Relaxed structures from a DFT study of the reaction Mo(C6H6)(CO)* → Mo(CO)* + C6H6* on Mo(110) precovered with 8.0 O per nm²

They can include metastable forms and reference structures, such as a clean host or a free molecule. Learned potentials proposed many of the starting structures, and made any amorphous part.

A slab (Mo64O9), relaxed in rev-vdW-DF2 with the first 32 atoms held:
73
Lattice="10.9074 0 0 -3.6358 10.2836 0 0 0 25" pbc="T T F"
Mo 0 0 6
Mo 2.727 0 6
Mo 5.454 0 6
Mo 8.181 0 6
Mo -0.909 2.571 6
Mo 1.818 2.571 6
Mo 4.545 2.571 6
Mo 7.272 2.571 6
Mo -1.818 5.142 6
Mo 0.909 5.142 6
Mo 3.636 5.142 6
Mo 6.363 5.142 6
Mo -2.727 7.713 6
Mo 0 7.713 6
Mo 2.727 7.713 6
Mo 5.454 7.713 6
Mo 0.909 1.285 8.226
Mo 3.636 1.285 8.226
Mo 6.363 1.285 8.226
Mo 9.089 1.285 8.226
Mo 0 3.856 8.226
Mo 2.727 3.856 8.226
Mo 5.454 3.856 8.226
Mo 8.181 3.856 8.226
Mo -0.909 6.427 8.226
Mo 1.818 6.427 8.226
Mo 4.545 6.427 8.226
Mo 7.272 6.427 8.226
Mo -1.818 8.998 8.226
Mo 0.909 8.998 8.226
Mo 3.636 8.998 8.226
Mo 6.363 8.998 8.226
Mo 2.706 0.004 10.445
Mo 10.874 0.005 10.45
Mo 6.352 5.16 10.445
Mo 5.438 7.743 10.449
Mo 8.178 7.715 10.429
Mo 8.163 0.012 10.463
Mo 1.784 2.58 10.503
Mo 4.538 2.576 10.491
Mo 7.276 2.574 10.473
Mo 9.972 2.585 10.478
Mo 0.88 5.162 10.483
Mo 3.616 5.17 10.503
Mo 9.073 5.159 10.454
Mo -0.021 7.722 10.454
Mo 2.705 7.733 10.478
Mo 1.816 10.278 10.473
Mo 7.206 6.413 12.572
Mo -1.034 6.516 12.614
Mo 6.399 8.972 12.589
Mo -1.827 9.065 12.572
Mo 0.941 1.33 12.691
Mo 6.347 1.296 12.726
Mo 3.613 1.382 12.676
Mo 5.355 3.846 12.676
Mo 8.032 3.873 12.663
Mo -0.176 3.969 12.723
Mo 2.59 3.953 12.745
Mo 4.514 6.382 12.691
Mo 1.653 6.556 12.723
Mo 0.843 9.132 12.663
Mo 9.121 1.267 12.754
Mo 3.663 8.975 12.754
O 5.008 2.243 13.894
O -0.405 2.297 13.862
O 2.295 2.271 13.888
O 7.766 2.3 13.875
O 4.077 4.791 13.887
O 1.21 4.928 13.881
O 3.152 7.329 13.862
O 5.165 9.845 13.876
O 2.238 9.908 13.875
